Relaxed structures from a DFT study of the aqueous cleavage of the Si-O bond of Si(OSiH3)2F-OSiH3 (a cluster model of SiO2) by water (helped by NH3); 3 further explicit waters

They can include metastable forms and fragments. Learned potentials proposed many of the starting structures.

The reactants' complex (1 F, 20 H, 1 N, 7 O and 4 Si atoms, singlet), relaxed in B3LYP-D4 in a continuum of water:
33
pbc="F F F"
F 1 -1.235 3.132
Si 0.115 -0.801 1.857
O -0.416 0.682 2.182
Si -1.694 1.733 2.192
O -1.063 -1.887 1.767
Si -2.302 -2.639 0.977
O 1.101 -0.821 0.59
Si 2.515 -1.184 -0.176
O -0.546 -1.612 -2.573
N 1.796 2.611 0.571
O -1.599 0.032 -0.657
O 0.041 2.008 -1.469
O 1.119 0.37 -3.491
H -2.968 0.987 2.096
H -1.641 2.47 3.476
H -1.564 2.686 1.07
H -1.851 -3.11 -0.35
H -2.688 -3.802 1.81
H -3.458 -1.726 0.842
H 2.976 0.014 -0.907
H 2.273 -2.296 -1.123
H 3.529 -1.587 0.827
H -0.136 -2.376 -2.142
H -0.97 -1.097 -1.841
H 1.506 2.098 1.406
H 1.816 3.601 0.824
H 2.762 2.338 0.377
H -1.035 0.81 -0.923
H -2.51 0.3 -0.844
H 0.532 1.513 -2.161
H 0.708 2.223 -0.75
H 2.049 0.117 -3.394
H 0.602 -0.421 -3.197

The products' complex (1 F, 20 H, 1 N, 7 O and 4 Si atoms, singlet), relaxed in B3LYP-D4 in a continuum of water:
33
pbc="F F F"
F 1.46 1.925 2.642
Si 0.264 1.341 1.718
O -0.517 2.665 1.178
Si -1.944 3.396 0.81
O -0.708 0.56 2.766
Si -1.85 -0.575 3.093
O -0.568 0.352 -1.59
Si -2.046 -0.339 -1.341
O 0.841 0.437 0.558
N 1.821 -0.586 -2.818
O 1.728 -3.183 -1.72
O 3.133 0.846 -0.742
O 1.015 -2.217 0.718
H -3.03 2.851 1.66
H -1.796 4.85 1.052
H -2.27 3.16 -0.617
H -1.72 -1.717 2.156
H -1.652 -1.044 4.484
H -3.2 0.023 2.955
H -2.635 0.16 -0.07
H -2.921 0.033 -2.477
H -1.955 -1.821 -1.259
H 0.137 -2.53 0.979
H 0.015 0.415 -0.756
H 2.462 -0.049 -2.193
H 0.858 -0.241 -2.64
H 1.477 -2.871 -0.81
H 2.316 0.717 -0.183
H 1.861 -1.595 -2.545
H 3.835 0.361 -0.283
H 2.576 -3.639 -1.607
H 0.935 -1.221 0.684
H 2.078 -0.462 -3.801

An intermediate (1 F, 20 H, 1 N, 7 O and 4 Si atoms, singlet), relaxed in B3LYP-D4 in a continuum of water:
33
pbc="F F F"
F 1.409 2.08 0.414
Si 0.924 0.397 0.48
O 2.292 0.058 1.382
Si 3.541 0.956 1.959
O 0.971 0.329 -1.192
Si 1.27 1.437 -2.365
O 0.445 -1.301 0.539
Si 0.995 -2.516 1.487
O -2.057 2.523 -0.323
N -1.23 -1.73 -1.604
O -0.491 0.908 1.218
O -2.679 -0.784 1.522
O -3.23 0.181 -1.028
H 3.081 2.014 2.891
H 4.427 0.026 2.704
H 4.328 1.577 0.864
H 1.093 0.74 -3.665
H 0.317 2.575 -2.317
H 2.657 1.962 -2.298
H 2.38 -2.933 1.15
H 0.938 -2.18 2.933
H 0.102 -3.683 1.251
H -1.424 2.037 0.264
H -1.506 2.916 -1.017
H -1.639 -2.67 -1.611
H -0.723 -1.577 -2.481
H -1.99 -1.021 -1.508
H -0.565 -1.628 -0.793
H -1.153 0.2 1.389
H -3.011 -0.539 0.628
H -2.505 -1.736 1.47
H -2.877 1.098 -0.88
H -4.09 0.283 -1.462

An intermediate (1 F, 20 H, 1 N, 7 O and 4 Si atoms, singlet), relaxed in B3LYP-D4 in a continuum of water:
33
pbc="F F F"
F -2.012 -0.725 -1.475
Si -0.573 -0.785 -0.58
O 1.092 -0.943 0.397
Si 1.964 -2.372 0.602
O -0.274 -2.363 -0.972
Si -0.98 -3.534 -1.894
O 0.15 0.422 -1.441
Si -0.309 1.405 -2.682
O -2.505 2.153 0.705
N 0.478 3.235 0.728
O -1.357 -0.389 0.817
O 1.791 1.139 1.644
O -0.059 -0.185 3.21
H 1.137 -3.4 1.262
H 3.082 -1.984 1.494
H 2.504 -2.85 -0.686
H -1.067 -3.104 -3.311
H -0.117 -4.734 -1.793
H -2.336 -3.856 -1.39
H -1.52 2.185 -2.328
H 0.814 2.34 -2.928
H -0.572 0.619 -3.912
H -2.155 1.234 0.739
H 0.682 0.372 2.884
H -0.517 2.985 0.672
H 0.547 4.056 1.334
H 0.77 3.536 -0.204
H -0.861 -0.362 1.673
H -2.737 2.288 -0.226
H 1.435 -0.082 0.863
H 1.319 1.99 1.273
H -0.553 0.378 3.824
H 2.738 1.332 1.701

An intermediate (1 F, 20 H, 1 N, 7 O and 4 Si atoms, singlet), relaxed in B3LYP-D4 in a continuum of water:
33
pbc="F F F"
F -1.435 -1.352 1.73
Si -0.73 -0.759 0.303
O 0.756 -1.389 0.646
Si 1.439 -2.151 1.936
O -1.772 -1.585 -0.682
Si -3.077 -2.574 -0.499
O 0.056 -0.185 -1.39
Si -0.61 -0.451 -2.912
O 2.343 0.893 -1.161
N -0.617 2.872 -0.941
O 2.83 1.276 1.448
O -1.032 0.805 0.695
O 0.482 1.719 2.771
H 1.299 -1.348 3.175
H 2.877 -2.328 1.628
H 0.822 -3.484 2.148
H -2.701 -3.817 0.216
H -3.55 -2.913 -1.861
H -4.163 -1.887 0.242
H -0.598 -1.885 -3.262
H -1.974 0.11 -2.976
H 0.279 0.291 -3.838
H 2.396 1.75 -1.61
H 0.98 0.274 -1.314
H 0.4 1.098 3.511
H -0.784 3.763 -0.468
H 0.35 2.89 -1.273
H 2.523 1.081 -0.197
H 2.004 1.461 1.965
H -1.212 2.866 -1.773
H -0.86 1.56 0.025
H -0.142 1.379 2.083
H 3.422 2.019 1.637
